Relaxed structures: Cmcm NiB(010) on P42/mnm ZnSb2O6(100)

10 cells of NiB(010) on 2 of ZnSb2O6(100), with [301] along [001]; the film is strained by +1.2% and −0.3% in the plane and −0.2% along its normal. The learned potential PET-MAD placed the film on the substrate, for up to three pairs of terminations. DFT then relaxed up to 6 Å on each side of the interface, with the rest of the substrate held and the rest of the film rigid, and the same atoms of each slab alone.

The interface (60 B, 60 Ni, 96 O, 32 Sb and 16 Zn atoms), relaxed in r2SCAN+rVV10:
264
Lattice="0 9.299 0 -9.3351 0 0 0 0 43.2" pbc="T T F"
O -6.393 2.947 6.851
O -1.725 2.947 6.851
O -6.387 6.352 6.852
O -1.719 6.352 6.852
O -6.223 0 7.013
O -1.555 0 7.013
Zn -6.763 4.65 7.689
Zn -2.095 4.65 7.689
Sb -6.948 1.566 8
Sb -2.281 1.566 8
Sb -6.947 7.731 7.999
Sb -2.28 7.731 7.999
O -8.048 0 8.715
O -3.381 0 8.715
O -8.093 3.003 8.793
O -3.426 3.003 8.793
O -8.093 6.295 8.791
O -3.425 6.295 8.791
O -5.625 4.65 9.418
O -0.957 4.65 9.418
O -5.669 1.577 9.464
O -1.002 1.577 9.464
O -5.67 7.724 9.464
O -1.003 7.724 9.464
Sb -4.685 3.098 10.299
Sb -0.017 3.098 10.299
Sb -4.685 6.203 10.298
Sb -0.017 6.203 10.298
Zn -9.304 0.002 10.352
Zn -4.637 0.002 10.352
O -8.39 1.612 11.221
O -3.723 1.612 11.221
O -8.449 4.651 11.17
O -3.781 4.651 11.17
O -8.39 7.689 11.22
O -3.722 7.689 11.22
O -6.064 3.051 11.732
O -1.397 3.051 11.732
O -6.064 6.248 11.733
O -1.396 6.248 11.733
O -6.107 0.001 11.776
O -1.44 0.001 11.776
Sb -7.001 1.559 12.65
Sb -2.334 1.559 12.65
Zn -7.001 4.65 12.65
Zn -2.334 4.65 12.65
Sb -7.001 7.74 12.65
Sb -2.334 7.74 12.65
O -7.886 0 13.535
O -3.218 0 13.535
O -7.931 3.04 13.58
O -3.264 3.04 13.58
O -7.931 6.259 13.58
O -3.264 6.259 13.58
O -5.598 1.609 14.054
O -0.93 1.609 14.054
O -5.552 4.65 14.1
O -0.885 4.65 14.1
O -5.598 7.689 14.054
O -0.93 7.689 14.054
Zn -4.668 0 14.984
Zn 0 0 14.984
Sb -4.668 3.091 14.984
Sb 0 3.091 14.984
Sb -4.668 6.208 14.984
Sb 0 6.208 14.984
O -8.405 1.609 15.914
O -3.737 1.609 15.914
O -8.45 4.65 15.869
O -3.783 4.65 15.869
O -8.405 7.689 15.914
O -3.737 7.689 15.914
O -6.117 0 16.433
O -1.449 0 16.433
O -6.071 3.04 16.388
O -1.404 3.04 16.388
O -6.071 6.259 16.388
O -1.404 6.259 16.388
Sb -7.001 1.559 17.318
Sb -2.334 1.559 17.318
Zn -7.001 4.65 17.318
Zn -2.334 4.65 17.318
Sb -7.001 7.74 17.318
Sb -2.334 7.74 17.318
O -7.886 0 18.202
O -3.218 0 18.202
O -7.931 3.04 18.248
O -3.264 3.04 18.248
O -7.931 6.259 18.248
O -3.264 6.259 18.248
O -5.598 1.609 18.722
O -0.93 1.609 18.722
O -5.598 7.689 18.722
O -0.93 7.689 18.722
O -5.552 4.65 18.767
O -0.885 4.65 18.767
Zn -4.668 0 19.652
Zn 0 0 19.652
Sb -4.668 3.091 19.652
Sb 0 3.091 19.652
Sb -4.668 6.208 19.652
Sb 0 6.208 19.652
O -8.428 1.6 20.539
O -3.773 4.649 20.549
O -8.444 4.651 20.528
O -8.379 7.69 20.543
O -3.704 1.61 20.574
O -3.741 7.678 20.591
O -6.109 0.056 21.1
O -1.36 3.033 21.101
O -6.089 3.063 21.065
O -1.384 6.249 21.097
O -6.036 6.252 21.09
O -1.434 9.246 21.116
Sb -6.967 7.776 21.936
Sb -2.272 1.514 21.987
Sb -7.108 1.615 21.969
Zn -7.018 4.645 22.027
Zn -2.275 4.637 22.044
Sb -2.365 7.703 22.011
O -7.951 0.001 22.764
O -7.931 6.298 22.834
O -3.266 9.275 22.836
O -3.263 2.976 22.872
O -8.056 3.085 22.921
O -3.319 6.236 22.983
O -5.731 1.603 23.344
O -0.998 1.552 23.52
O -5.699 7.686 23.488
O -1.064 7.731 23.496
O -5.619 4.568 23.631
O -0.93 4.745 23.589
Zn -4.815 9.264 24.071
Sb -4.621 2.937 24.236
Sb -9.258 6.307 24.241
Zn -9.167 0.107 24.335
Sb -4.639 6.124 24.495
Sb -9.318 3.06 24.589
O -8.046 1.605 25.177
O -8.489 7.809 25.215
O -4.151 1.34 25.254
O -3.66 4.234 25.274
O -8.384 4.931 25.332
O -3.026 8.077 26.13
Ni -7.374 1.825 27.005
Ni -4.601 0.954 27.097
Ni -0.808 2.631 27.124
Ni -8.228 8.172 27.099
Ni -3.504 3.725 27.167
Ni -9.119 5.409 27.166
Ni -2.482 6.299 27.207
Ni -5.535 7.178 27.161
Ni -1.553 9.266 27.182
Ni -6.365 4.521 27.256
B -3.499 8.242 27.405
B -6.357 9.15 27.543
B -9.133 0.798 27.627
B -5.441 2.709 27.628
B -1.644 4.524 27.641
B -2.611 1.765 27.664
B -8.241 3.559 27.709
B -4.471 5.471 27.727
B -7.296 6.363 27.7
B -0.719 7.293 27.695
B -4.92 8.702 28.445
B -7.726 0.33 28.539
B -1.213 1.278 28.648
B -4.018 2.239 28.591
B -6.83 3.092 28.632
B -0.292 4.021 28.648
B -2.112 7.808 28.647
B -3.058 5.025 28.678
B -5.884 5.899 28.68
B -8.669 6.833 28.656
Ni -3.101 0.32 29.15
Ni -5.88 1.243 29.169
Ni -8.681 2.156 29.22
Ni -2.151 3.153 29.234
Ni -3.994 6.902 29.188
Ni -6.813 7.8 29.224
Ni -0.243 8.701 29.241
Ni -4.918 4.05 29.258
Ni -7.762 4.969 29.265
Ni -1.178 5.909 29.269
Ni -7.723 0.336 30.702
Ni -1.221 1.26 30.707
Ni -4.012 2.176 30.698
Ni -6.809 3.1 30.711
Ni -0.267 4.036 30.724
Ni -3.068 5.006 30.728
Ni -5.862 5.929 30.722
Ni -8.658 6.847 30.729
Ni -2.142 7.794 30.704
Ni -4.931 8.715 30.687
B -3.079 0.334 31.266
B -5.873 1.256 31.268
B -8.675 2.184 31.286
B -2.143 3.123 31.286
B -4.937 4.05 31.292
B -7.738 4.978 31.295
B -1.201 5.918 31.295
B -4.002 6.863 31.274
B -6.8 7.786 31.28
B -0.266 8.708 31.285
B -4.471 0.801 32.285
B -7.271 1.731 32.285
B -0.737 2.661 32.285
B -3.537 3.591 32.285
B -6.338 4.52 32.285
B -9.138 5.45 32.285
B -2.604 6.38 32.285
B -5.404 7.31 32.285
B -8.205 8.24 32.285
B -1.67 9.17 32.285
Ni -9.139 0.8 32.844
Ni -2.605 1.73 32.844
Ni -5.405 2.66 32.844
Ni -8.206 3.59 32.844
Ni -1.671 4.52 32.844
Ni -4.472 5.449 32.844
Ni -7.272 6.379 32.844
Ni -0.738 7.309 32.844
Ni -3.538 8.239 32.844
Ni -6.339 9.169 32.844
Ni -4.471 0.801 34.327
Ni -7.272 1.731 34.327
Ni -0.737 2.661 34.327
Ni -3.538 3.591 34.327
Ni -6.338 4.521 34.327
Ni -9.139 5.451 34.327
Ni -2.604 6.381 34.327
Ni -5.405 7.31 34.327
Ni -8.205 8.24 34.327
Ni -1.671 9.17 34.327
B -9.138 0.804 34.934
B -2.604 1.734 34.934
B -5.404 2.664 34.934
B -8.205 3.594 34.934
B -1.67 4.524 34.934
B -4.471 5.454 34.934
B -7.271 6.384 34.934
B -0.737 7.314 34.934
B -3.537 8.244 34.934
B -6.338 9.174 34.934
B -7.738 0.339 35.958
B -1.203 1.269 35.958
B -4.004 2.199 35.958
B -6.804 3.129 35.958
B -0.27 4.059 35.958
B -3.07 4.988 35.958
B -5.871 5.918 35.958
B -8.671 6.848 35.958
B -2.137 7.778 35.958
B -4.937 8.708 35.958
Ni -3.07 0.342 36.361
Ni -5.87 1.272 36.361
Ni -8.671 2.202 36.361
Ni -2.136 3.132 36.361
Ni -4.937 4.062 36.361
Ni -7.737 4.992 36.361
Ni -1.203 5.922 36.361
Ni -4.003 6.851 36.361
Ni -6.804 7.781 36.361
Ni -0.269 8.711 36.361

The strained slab of Cmcm NiB(010) alone (60 B and 60 Ni atoms), relaxed in r2SCAN+rVV10:
120
Lattice="0 9.299 0 -9.3351 0 0 0 0 22.4" pbc="T T F"
Ni -4.474 0.793 6.622
Ni -7.275 1.723 6.622
Ni -0.74 2.653 6.622
Ni -3.541 3.583 6.622
Ni -6.341 4.512 6.622
Ni -9.142 5.442 6.622
Ni -2.607 6.372 6.622
Ni -5.408 7.302 6.622
Ni -8.208 8.232 6.622
Ni -1.674 9.162 6.622
B -9.142 0.793 6.998
B -2.607 1.722 6.998
B -5.408 2.652 6.998
B -8.208 3.582 6.998
B -1.674 4.512 6.998
B -4.474 5.442 6.998
B -7.275 6.372 6.998
B -0.74 7.302 6.998
B -3.541 8.232 6.998
B -6.341 9.162 6.998
B -7.742 0.328 8.029
B -1.207 1.258 8.029
B -4.008 2.188 8.029
B -6.808 3.117 8.029
B -0.274 4.047 8.029
B -3.074 4.977 8.029
B -5.875 5.907 8.029
B -8.675 6.837 8.029
B -2.14 7.767 8.029
B -4.941 8.697 8.029
Ni -3.074 0.328 8.648
Ni -5.875 1.258 8.648
Ni -8.675 2.187 8.648
Ni -2.14 3.117 8.648
Ni -4.941 4.047 8.648
Ni -7.742 4.977 8.648
Ni -1.207 5.907 8.648
Ni -4.008 6.837 8.648
Ni -6.808 7.767 8.648
Ni -0.273 8.697 8.648
Ni -7.742 0.328 10.122
Ni -1.207 1.258 10.122
Ni -4.008 2.187 10.122
Ni -6.808 3.117 10.122
Ni -0.273 4.047 10.122
Ni -3.074 4.977 10.122
Ni -5.875 5.907 10.122
Ni -8.675 6.837 10.122
Ni -2.14 7.767 10.122
Ni -4.941 8.697 10.122
B -3.074 0.327 10.695
B -5.875 1.257 10.695
B -8.675 2.187 10.695
B -2.141 3.117 10.695
B -4.941 4.047 10.695
B -7.742 4.977 10.695
B -1.207 5.907 10.695
B -4.008 6.836 10.695
B -6.808 7.766 10.695
B -0.274 8.696 10.695
B -4.474 0.792 11.699
B -7.275 1.722 11.699
B -0.74 2.652 11.699
B -3.541 3.582 11.699
B -6.341 4.512 11.699
B -9.142 5.442 11.699
B -2.607 6.372 11.699
B -5.408 7.302 11.699
B -8.208 8.232 11.699
B -1.674 9.161 11.699
Ni -9.143 0.791 12.258
Ni -2.608 1.721 12.258
Ni -5.409 2.651 12.258
Ni -8.21 3.581 12.258
Ni -1.675 4.511 12.258
Ni -4.475 5.441 12.258
Ni -7.276 6.371 12.258
Ni -0.741 7.301 12.258
Ni -3.542 8.231 12.258
Ni -6.342 9.161 12.258
Ni -4.475 0.793 13.741
Ni -7.275 1.723 13.741
Ni -0.741 2.652 13.741
Ni -3.541 3.582 13.741
Ni -6.342 4.512 13.741
Ni -9.142 5.442 13.741
Ni -2.608 6.372 13.741
Ni -5.408 7.302 13.741
Ni -8.209 8.232 13.741
Ni -1.674 9.162 13.741
B -9.142 0.796 14.347
B -2.607 1.726 14.347
B -5.408 2.656 14.347
B -8.208 3.586 14.347
B -1.674 4.516 14.347
B -4.474 5.445 14.347
B -7.275 6.375 14.347
B -0.74 7.305 14.347
B -3.541 8.235 14.347
B -6.341 9.165 14.347
B -7.741 0.33 15.372
B -1.207 1.26 15.372
B -4.007 2.19 15.372
B -6.808 3.12 15.372
B -0.273 4.05 15.372
B -3.074 4.98 15.372
B -5.874 5.91 15.372
B -8.675 6.84 15.372
B -2.14 7.77 15.372
B -4.941 8.7 15.372
Ni -3.073 0.334 15.775
Ni -5.874 1.264 15.775
Ni -8.674 2.193 15.775
Ni -2.14 3.123 15.775
Ni -4.94 4.053 15.775
Ni -7.741 4.983 15.775
Ni -1.206 5.913 15.775
Ni -4.007 6.843 15.775
Ni -6.807 7.773 15.775
Ni -0.273 8.703 15.775
